Relaxed structures from a DFT study of Zr on Rh's site at the 1/2⟨110⟩ 60° dislocation in Rh (Fm-3m)

They can include metastable forms and reference structures, such as a clean host or a free molecule. Learned potentials proposed many of the starting structures, and made any amorphous part.

The defect in the dipole's cell (Rh629Zr), relaxed in PBEsol with the first 420 atoms held:
630
Lattice="40.6923 0 -0.6684 1.2043 26.2167 0.6924 0 0 8.0214" pbc="T T T"
Rh 19.523 1.009 -0.283
Rh 39.639 9.877 -0.299
Rh 29.058 0.848 -0.168
Rh 24.29 0.858 -0.246
Rh 25.884 3.016 -0.175
Rh 21.156 3.115 -0.21
Rh 22.783 5.244 -0.15
Rh 38.204 7.618 -0.202
Rh 35.098 9.699 -0.171
Rh 36.579 11.949 -0.233
Rh 33.828 0.95 -0.06
Rh 30.61 3.037 -0.112
Rh 35.337 3.162 -0.056
Rh 27.461 5.187 -0.125
Rh 32.133 5.243 -0.098
Rh 36.815 5.379 -0.078
Rh 33.62 7.463 -0.122
Rh 38.6 1.124 0.007
Rh 40.088 3.338 0.003
Rh 2.021 7.829 0.24
Rh 33.509 24.956 0.602
Rh 0.868 5.543 0.703
Rh 35.343 20.712 0.672
Rh 36.815 22.917 0.705
Rh 38.303 25.131 0.701
Rh 2.701 1.299 0.774
Rh 40.088 20.876 0.786
Rh 41.566 23.092 0.764
Rh 7.524 1.367 0.937
Rh 4.237 3.482 0.891
Rh 40.325 14.306 0.942
Rh 38.699 18.637 0.91
Rh 17.13 1.117 1.041
Rh 12.33 1.321 1.006
Rh 9.119 3.534 1.036
Rh 40.47 7.722 1.049
Rh 38.845 12.043 1.031
Rh 37.264 16.377 1.008
Rh 26.672 0.838 1.121
Rh 21.91 0.917 1.071
Rh 23.523 3.05 1.142
Rh 18.78 3.206 1.115
Rh 13.991 3.427 1.091
Rh 5.761 5.64 1.101
Rh 37.373 9.78 1.11
Rh 35.793 14.118 1.095
Rh 31.446 0.884 1.229
Rh 28.246 3.013 1.191
Rh 25.124 5.201 1.198
Rh 29.797 5.202 1.227
Rh 20.435 5.313 1.179
Rh 34.471 5.305 1.249
Rh 15.682 5.508 1.171
Rh 10.679 5.668 1.161
Rh 31.317 7.41 1.23
Rh 35.918 7.533 1.186
Rh 13.092 7.872 1.235
Rh 32.817 9.634 1.207
Rh 34.31 11.87 1.167
Rh 36.211 1.033 1.312
Rh 32.972 3.09 1.255
Rh 37.709 3.246 1.306
Rh 39.172 5.462 1.281
Rh 8.712 7.89 1.279
Rh 14.644 9.988 1.295
Rh 10.167 10.113 1.344
Rh 4.257 7.856 1.431
Rh 5.706 10.07 1.444
Rh 7.198 12.293 1.428
Rh 11.697 12.292 1.371
Rh 13.247 14.443 1.402
Rh 8.709 14.504 1.432
Rh 2.382 25.305 1.436
Rh 2.685 12.212 1.54
Rh 4.172 14.444 1.496
Rh 1.112 16.556 1.548
Rh 5.676 16.668 1.478
Rh 10.244 16.691 1.451
Rh 2.59 18.792 1.498
Rh 7.199 18.879 1.478
Rh 11.812 18.861 1.483
Rh 4.077 21.012 1.474
Rh 13.427 21.012 1.526
Rh 8.749 21.069 1.501
Rh 5.6 23.218 1.488
Rh 7.151 25.407 1.544
Rh 1.209 9.975 1.613
Rh 15.054 23.141 1.586
Rh 10.326 23.24 1.551
Rh 11.919 25.398 1.622
Rh 16.687 25.248 1.658
Rh 31.1 24.913 1.846
Rh 34.413 22.821 1.972
Rh 35.906 25.035 1.999
Rh 0.304 1.219 2.051
Rh 1.797 3.434 2.077
Rh 37.731 20.793 2.1
Rh 39.194 23.009 2.075
Rh 40.692 25.222 2.07
Rh 5.11 1.342 2.204
Rh 40.986 18.722 2.196
Rh 9.931 1.367 2.315
Rh 6.673 3.512 2.323
Rh 3.327 5.594 2.303
Rh 41.111 12.137 2.288
Rh 39.531 16.474 2.272
Rh 36.434 18.532 2.334
Rh 24.29 0.858 2.428
Rh 19.523 1.009 2.391
Rh 14.732 1.227 2.363
Rh 16.392 3.313 2.441
Rh 11.568 3.517 2.406
Rh 39.639 9.877 2.374
Rh 36.579 11.949 2.441
Rh 38.059 14.212 2.351
Rh 35.003 16.28 2.438
Rh 29.058 0.848 2.506
Rh 25.884 3.016 2.499
Rh 21.156 3.115 2.464
Rh 22.783 5.244 2.524
Rh 27.461 5.187 2.549
Rh 18.073 5.403 2.511
Rh 13.223 5.612 2.504
Rh 8.193 5.663 2.482
Rh 38.204 7.618 2.472
Rh 35.098 9.699 2.502
Rh 33.828 0.95 2.613
Rh 30.61 3.037 2.562
Rh 35.337 3.162 2.617
Rh 32.133 5.243 2.576
Rh 36.815 5.379 2.596
Rh 33.62 7.463 2.552
Rh 15.296 7.746 2.563
Rh 10.905 7.923 2.589
Rh 38.6 1.124 2.681
Rh 40.088 3.338 2.677
Rh 6.492 7.859 2.666
Rh 7.936 10.096 2.723
Rh 12.404 10.082 2.652
Rh 9.446 12.31 2.731
Rh 4.946 12.263 2.812
Rh 6.442 14.485 2.795
Rh 10.978 14.492 2.751
Rh 3.393 16.621 2.843
Rh 7.96 16.694 2.798
Rh 12.528 16.655 2.783
Rh 4.893 18.845 2.82
Rh 9.506 18.885 2.816
Rh 1.739 20.95 2.801
Rh 6.413 21.054 2.822
Rh 3.238 23.165 2.794
Rh 4.764 25.371 2.82
Rh 2.021 7.829 2.913
Rh 3.464 10.04 2.855
Rh 1.901 14.385 2.884
Rh 11.086 21.055 2.852
Rh 7.963 23.243 2.859
Rh 12.687 23.206 2.908
Rh 9.538 25.418 2.928
Rh 14.3 25.339 2.979
Rh 35.343 20.712 3.346
Rh 33.509 24.956 3.276
Rh 2.701 1.299 3.447
Rh 0.868 5.543 3.376
Rh 36.815 22.917 3.379
Rh 41.566 23.092 3.438
Rh 38.303 25.131 3.375
Rh 40.088 20.876 3.459
Rh 7.524 1.367 3.611
Rh 4.237 3.482 3.565
Rh 40.325 14.306 3.616
Rh 38.699 18.637 3.584
Rh 21.91 0.917 3.744
Rh 17.13 1.117 3.714
Rh 12.33 1.321 3.679
Rh 9.119 3.534 3.71
Rh 40.47 7.722 3.722
Rh 38.845 12.043 3.705
Rh 37.264 16.377 3.682
Rh 26.672 0.838 3.795
Rh 23.523 3.05 3.816
Rh 18.78 3.206 3.788
Rh 13.991 3.427 3.765
Rh 15.682 5.508 3.845
Rh 5.761 5.64 3.775
Rh 10.679 5.668 3.835
Rh 37.373 9.78 3.784
Rh 34.31 11.87 3.84
Rh 35.793 14.118 3.769
Rh 31.446 0.884 3.903
Rh 28.247 3.013 3.864
Rh 32.972 3.09 3.929
Rh 25.124 5.201 3.871
Rh 29.797 5.202 3.901
Rh 20.435 5.313 3.852
Rh 34.471 5.305 3.923
Rh 31.317 7.41 3.904
Rh 35.918 7.533 3.86
Rh 13.092 7.872 3.909
Rh 32.817 9.634 3.881
Rh 36.211 1.033 3.985
Rh 37.709 3.246 3.98
Rh 39.172 5.462 3.955
Rh 8.712 7.89 3.953
Rh 14.644 9.988 3.969
Rh 10.167 10.113 4.018
Rh 11.697 12.292 4.044
Rh 4.257 7.856 4.105
Rh 5.706 10.07 4.117
Rh 7.198 12.293 4.102
Rh 13.247 14.443 4.076
Rh 8.709 14.504 4.106
Rh 10.244 16.691 4.125
Rh 4.077 21.012 4.148
Rh 2.382 25.305 4.11
Rh 2.685 12.212 4.213
Rh 4.172 14.444 4.17
Rh 1.112 16.556 4.222
Rh 5.676 16.668 4.152
Rh 2.59 18.792 4.172
Rh 7.199 18.879 4.152
Rh 11.812 18.861 4.156
Rh 13.427 21.012 4.2
Rh 8.749 21.069 4.175
Rh 5.6 23.218 4.161
Rh 10.326 23.24 4.225
Rh 7.151 25.407 4.217
Rh 1.209 9.975 4.286
Rh 15.054 23.141 4.26
Rh 16.687 25.248 4.332
Rh 11.919 25.398 4.295
Rh 31.1 24.913 4.519
Rh 34.413 22.821 4.646
Rh 0.304 1.219 4.725
Rh 39.194 23.009 4.749
Rh 35.906 25.035 4.672
Rh 40.692 25.222 4.744
Rh 1.797 3.434 4.751
Rh 37.731 20.793 4.774
Rh 5.11 1.342 4.877
Rh 39.531 16.474 4.946
Rh 40.986 18.722 4.87
Rh 14.732 1.227 5.036
Rh 9.931 1.367 4.989
Rh 6.672 3.512 4.996
Rh 3.327 5.594 4.977
Rh 39.639 9.877 5.048
Rh 41.111 12.137 4.962
Rh 38.059 14.212 5.025
Rh 36.434 18.532 5.008
Rh 24.29 0.858 5.102
Rh 19.523 1.009 5.065
Rh 21.156 3.115 5.138
Rh 16.392 3.313 5.115
Rh 11.568 3.517 5.079
Rh 38.204 7.618 5.146
Rh 36.579 11.949 5.114
Rh 35.003 16.28 5.112
Rh 29.058 0.848 5.18
Rh 25.884 3.016 5.173
Rh 30.61 3.037 5.236
Rh 22.783 5.244 5.198
Rh 27.461 5.187 5.223
Rh 32.133 5.243 5.25
Rh 18.073 5.403 5.184
Rh 13.223 5.612 5.177
Rh 8.193 5.663 5.156
Rh 33.62 7.463 5.226
Rh 15.296 7.746 5.237
Rh 35.098 9.699 5.176
Rh 33.828 0.95 5.287
Rh 35.337 3.162 5.291
Rh 40.088 3.338 5.35
Rh 36.815 5.379 5.27
Rh 6.492 7.859 5.34
Rh 10.905 7.923 5.263
Rh 12.404 10.082 5.325
Rh 38.6 1.124 5.354
Rh 7.936 10.096 5.397
Rh 9.446 12.31 5.404
Rh 10.978 14.492 5.425
Rh 3.464 10.04 5.529
Rh 4.946 12.263 5.486
Rh 6.442 14.485 5.469
Rh 3.393 16.621 5.517
Rh 7.96 16.694 5.472
Rh 12.528 16.655 5.456
Rh 4.893 18.845 5.494
Rh 9.506 18.885 5.49
Rh 1.739 20.95 5.475
Rh 6.413 21.054 5.496
Rh 11.086 21.055 5.526
Rh 3.238 23.165 5.468
Rh 7.963 23.243 5.533
Rh 4.764 25.371 5.494
Rh 2.021 7.829 5.587
Rh 1.901 14.385 5.557
Rh 12.687 23.206 5.582
Rh 9.538 25.418 5.602
Rh 14.3 25.339 5.653
Rh 33.509 24.956 5.95
Rh 0.868 5.543 6.05
Rh 35.343 20.712 6.02
Rh 38.303 25.131 6.049
Rh 2.701 1.299 6.121
Rh 40.088 20.876 6.133
Rh 36.815 22.917 6.052
Rh 41.566 23.092 6.112
Rh 4.237 3.482 6.239
Rh 7.524 1.367 6.284
Rh 40.325 14.306 6.29
Rh 38.699 18.637 6.258
Rh 21.91 0.917 6.418
Rh 17.13 1.117 6.388
Rh 12.33 1.321 6.353
Rh 13.991 3.427 6.438
Rh 9.119 3.534 6.383
Rh 5.761 5.64 6.449
Rh 40.47 7.722 6.396
Rh 38.845 12.043 6.378
Rh 35.793 14.118 6.442
Rh 37.264 16.377 6.356
Rh 26.672 0.838 6.469
Rh 23.523 3.05 6.489
Rh 28.247 3.013 6.538
Rh 18.78 3.206 6.462
Rh 25.124 5.201 6.545
Rh 20.435 5.313 6.526
Rh 15.682 5.508 6.518
Rh 10.679 5.668 6.509
Rh 35.918 7.533 6.533
Rh 37.373 9.78 6.457
Rh 34.31 11.87 6.514
Rh 31.446 0.884 6.576
Rh 32.972 3.09 6.603
Rh 29.797 5.202 6.575
Rh 34.471 5.305 6.596
Rh 39.172 5.462 6.629
Rh 31.317 7.41 6.577
Rh 8.712 7.89 6.627
Rh 13.092 7.872 6.583
Rh 32.817 9.634 6.554
Rh 14.644 9.988 6.643
Rh 36.211 1.033 6.659
Rh 37.709 3.246 6.654
Rh 10.167 10.113 6.691
Rh 11.697 12.292 6.718
Rh 4.257 7.856 6.778
Rh 5.706 10.071 6.791
Rh 7.198 12.293 6.775
Rh 4.172 14.444 6.843
Rh 13.247 14.443 6.75
Rh 8.709 14.504 6.78
Rh 5.676 16.668 6.826
Rh 10.244 16.691 6.799
Rh 2.59 18.792 6.846
Rh 7.199 18.879 6.826
Rh 11.812 18.861 6.83
Rh 4.077 21.012 6.821
Rh 8.749 21.069 6.848
Rh 5.6 23.218 6.835
Rh 2.382 25.305 6.784
Rh 2.685 12.212 6.887
Rh 1.112 16.556 6.895
Rh 13.427 21.012 6.874
Rh 15.054 23.141 6.934
Rh 10.326 23.24 6.898
Rh 7.151 25.407 6.891
Rh 1.209 9.975 6.96
Rh 16.687 25.248 7.006
Rh 11.919 25.398 6.969
Rh 31.1 24.913 7.193
Rh 34.413 22.821 7.319
Rh 35.906 25.035 7.346
Rh 0.304 1.219 7.398
Rh 1.797 3.434 7.424
Rh 37.731 20.793 7.447
Rh 39.194 23.009 7.422
Rh 40.692 25.222 7.417
Rh 40.986 18.722 7.544
Rh 5.11 1.342 7.551
Rh 41.111 12.137 7.635
Rh 39.531 16.474 7.62
Rh 14.732 1.227 7.71
Rh 9.931 1.367 7.662
Rh 6.672 3.512 7.67
Rh 3.327 5.594 7.651
Rh 38.059 14.212 7.698
Rh 36.434 18.532 7.681
Rh 16.392 3.313 7.788
Rh 11.568 3.517 7.753
Rh 8.193 5.663 7.829
Rh 35.003 16.28 7.785
Rh 18.073 5.403 7.858
Rh 13.223 5.612 7.851
Rh 15.296 7.746 7.911
Rh 10.905 7.924 7.936
Rh 6.492 7.859 8.014
Rh 12.404 10.082 7.999
Rh 7.936 10.096 8.07
Rh 9.446 12.31 8.078
Rh 6.442 14.485 8.143
Rh 10.978 14.492 8.1
Rh 7.96 16.694 8.146
Rh 12.528 16.655 8.131
Rh 1.739 20.95 8.149
Rh 3.238 23.165 8.142
Rh 3.464 10.04 8.202
Rh 4.946 12.263 8.16
Rh 1.901 14.385 8.232
Rh 3.393 16.621 8.191
Rh 4.893 18.845 8.168
Rh 9.506 18.885 8.164
Rh 6.413 21.054 8.171
Rh 11.086 21.055 8.2
Rh 7.963 23.243 8.207
Rh 4.764 25.371 8.168
Rh 12.687 23.206 8.256
Rh 14.3 25.339 8.327
Rh 9.538 25.418 8.276
Rh 33.528 14.042 -0.163
Rh 24.398 7.393 -0.107
Rh 29.012 7.376 -0.103
Rh 19.805 7.521 -0.113
Rh 25.969 9.557 -0.079
Rh 30.536 9.585 -0.103
Rh 21.406 9.658 -0.065
Rh 27.502 11.751 -0.058
Rh 32.041 11.81 -0.121
Rh 29.016 13.962 -0.051
Rh 22.965 11.806 -0.026
Rh 24.521 13.939 0.013
Rh 26.078 16.144 0.046
Rh 21.539 16.275 0.097
Rh 27.521 18.36 0.105
Rh 23.102 18.429 0.159
Rh 25.519 20.604 0.224
Rh 30.448 20.617 0.272
Rh 27.093 22.724 0.34
Rh 22.214 22.841 0.284
Rh 23.88 24.941 0.37
Rh 28.687 24.89 0.438
Rh 31.971 22.773 0.482
Rh 34.194 18.426 1.138
Rh 22.096 7.444 1.226
Rh 26.705 7.369 1.234
Rh 17.535 7.624 1.224
Rh 28.254 9.558 1.25
Rh 31.271 13.989 1.236
Rh 32.751 16.215 1.198
Rh 23.682 9.592 1.266
Rh 19.139 9.756 1.275
Rh 25.242 11.733 1.307
Rh 29.772 11.767 1.252
Rh 20.701 11.895 1.318
Rh 16.195 12.115 1.341
Rh 26.769 13.941 1.325
Rh 28.308 16.158 1.339
Rh 22.265 14.041 1.354
Rh 17.76 14.25 1.382
Rh 23.809 16.181 1.401
Rh 19.294 16.392 1.447
Rh 14.802 16.589 1.444
Rh 29.732 18.402 1.39
Rh 25.307 18.328 1.45
Rh 20.899 18.507 1.495
Rh 16.398 18.733 1.489
Rh 18.138 20.855 1.538
Rh 28.011 20.591 1.568
Rh 22.997 20.687 1.564
Rh 24.65 22.756 1.646
Rh 19.816 22.945 1.609
Rh 32.882 20.661 1.741
Rh 29.534 22.743 1.725
Rh 26.282 24.892 1.735
Rh 21.476 25.034 1.688
Rh 33.528 14.041 2.511
Rh 24.398 7.39 2.567
Rh 29.013 7.376 2.571
Rh 19.805 7.523 2.56
Rh 25.969 9.558 2.597
Rh 30.536 9.585 2.571
Rh 21.406 9.665 2.607
Rh 16.886 9.867 2.619
Rh 27.51 11.746 2.616
Rh 22.966 11.814 2.646
Rh 32.04 11.809 2.554
Rh 29.022 13.951 2.621
Rh 30.516 16.181 2.606
Rh 31.963 18.401 2.622
Rh 18.446 12.001 2.666
Rh 13.947 12.222 2.691
Rh 24.517 13.963 2.68
Rh 20.012 14.14 2.708
Rh 15.506 14.358 2.73
Rh 26.051 16.142 2.708
Rh 21.565 16.272 2.755
Rh 17.064 16.498 2.776
Rh 23.115 18.403 2.814
Rh 27.504 18.36 2.773
Rh 18.663 18.639 2.828
Rh 14.112 18.809 2.824
Rh 25.518 20.59 2.889
Rh 30.449 20.617 2.946
Rh 20.535 20.753 2.88
Rh 15.775 20.944 2.871
Rh 17.429 23.051 2.936
Rh 27.09 22.723 3.013
Rh 22.221 22.841 2.958
Rh 23.879 24.943 3.044
Rh 19.078 25.14 3.009
Rh 28.686 24.889 3.112
Rh 31.972 22.774 3.156
Rh 34.194 18.426 3.813
Rh 22.096 7.445 3.899
Rh 26.705 7.37 3.906
Rh 17.535 7.624 3.897
Rh 23.682 9.594 3.94
Rh 28.254 9.558 3.926
Rh 19.139 9.756 3.947
Rh 29.772 11.767 3.93
Rh 31.27 13.989 3.913
Rh 32.751 16.214 3.868
Rh 25.243 11.735 3.957
Rh 20.701 11.896 3.994
Rh 16.195 12.115 4.014
Rh 26.77 13.94 3.987
Rh 22.264 14.042 4.038
Rh 28.308 16.155 3.982
Rh 17.758 14.248 4.056
Rh 23.809 16.18 4.069
Rh 19.294 16.389 4.093
Rh 14.802 16.589 4.115
Rh 25.305 18.333 4.149
Rh 29.729 18.401 4.059
Rh 20.902 18.505 4.151
Rh 16.398 18.733 4.165
Rh 28.011 20.592 4.242
Rh 22.991 20.689 4.21
Rh 18.138 20.855 4.214
Rh 24.645 22.759 4.317
Rh 19.816 22.944 4.284
Rh 32.882 20.662 4.415
Rh 29.535 22.743 4.399
Rh 26.281 24.892 4.409
Rh 21.476 25.034 4.36
Rh 24.398 7.393 5.241
Rh 29.012 7.375 5.245
Rh 19.805 7.521 5.234
Rh 30.536 9.585 5.245
Rh 32.041 11.81 5.228
Rh 33.528 14.042 5.185
Rh 25.969 9.557 5.273
Rh 21.406 9.66 5.279
Rh 16.885 9.866 5.293
Rh 22.965 11.807 5.318
Rh 27.502 11.75 5.292
Rh 18.441 12 5.338
Rh 24.522 13.939 5.337
Rh 29.016 13.962 5.296
Rh 30.517 16.185 5.282
Rh 31.96 18.402 5.295
Rh 13.948 12.222 5.364
Rh 20.006 14.133 5.382
Rh 15.507 14.358 5.404
Rh 26.076 16.142 5.363
Rh 21.538 16.271 5.418
Rh 27.518 18.359 5.439
Rh 17.061 16.498 5.452
Rh 23.105 18.436 5.483
Rh 18.67 18.631 5.5
Rh 14.112 18.808 5.498
Rh 15.774 20.944 5.545
Rh 25.517 20.61 5.553
Rh 30.448 20.616 5.62
Rh 20.534 20.747 5.553
Rh 22.214 22.841 5.636
Rh 17.43 23.051 5.61
Rh 27.093 22.725 5.688
Rh 23.879 24.942 5.718
Rh 19.079 25.14 5.683
Rh 31.971 22.773 5.829
Rh 28.687 24.89 5.786
Rh 32.751 16.215 6.543
Rh 34.193 18.426 6.486
Rh 22.096 7.445 6.573
Rh 26.705 7.368 6.581
Rh 17.536 7.625 6.571
Rh 23.683 9.6 6.614
Rh 28.253 9.559 6.598
Rh 19.138 9.754 6.622
Rh 25.235 11.757 6.644
Rh 29.771 11.769 6.602
Rh 31.269 13.99 6.585
Rh 20.686 11.864 6.665
Rh 16.195 12.115 6.688
Rh 22.245 14.001 6.704
Rh 26.762 13.95 6.668
Rh 17.761 14.252 6.73
Zr 23.812 16.195 6.747
Rh 28.29 16.16 6.674
Rh 29.728 18.397 6.734
Rh 19.314 16.385 6.779
Rh 14.801 16.589 6.79
Rh 25.344 18.38 6.815
Rh 20.911 18.5 6.834
Rh 16.4 18.733 6.837
Rh 28.012 20.592 6.915
Rh 23.002 20.666 6.896
Rh 18.138 20.853 6.887
Rh 24.643 22.752 6.992
Rh 19.817 22.942 6.957
Rh 21.476 25.034 7.035
Rh 32.882 20.662 7.088
Rh 29.536 22.743 7.072
Rh 26.282 24.891 7.082
Rh 16.885 9.866 7.967
Rh 18.442 12 8.015
Rh 13.948 12.222 8.038
Rh 30.518 16.184 7.951
Rh 31.96 18.402 7.97
Rh 20.006 14.134 8.057
Rh 15.508 14.357 8.077
Rh 17.062 16.498 8.121
Rh 18.669 18.631 8.174
Rh 14.111 18.808 8.171
Rh 20.535 20.747 8.227
Rh 15.774 20.944 8.219
Rh 17.43 23.051 8.283
Rh 19.079 25.14 8.357
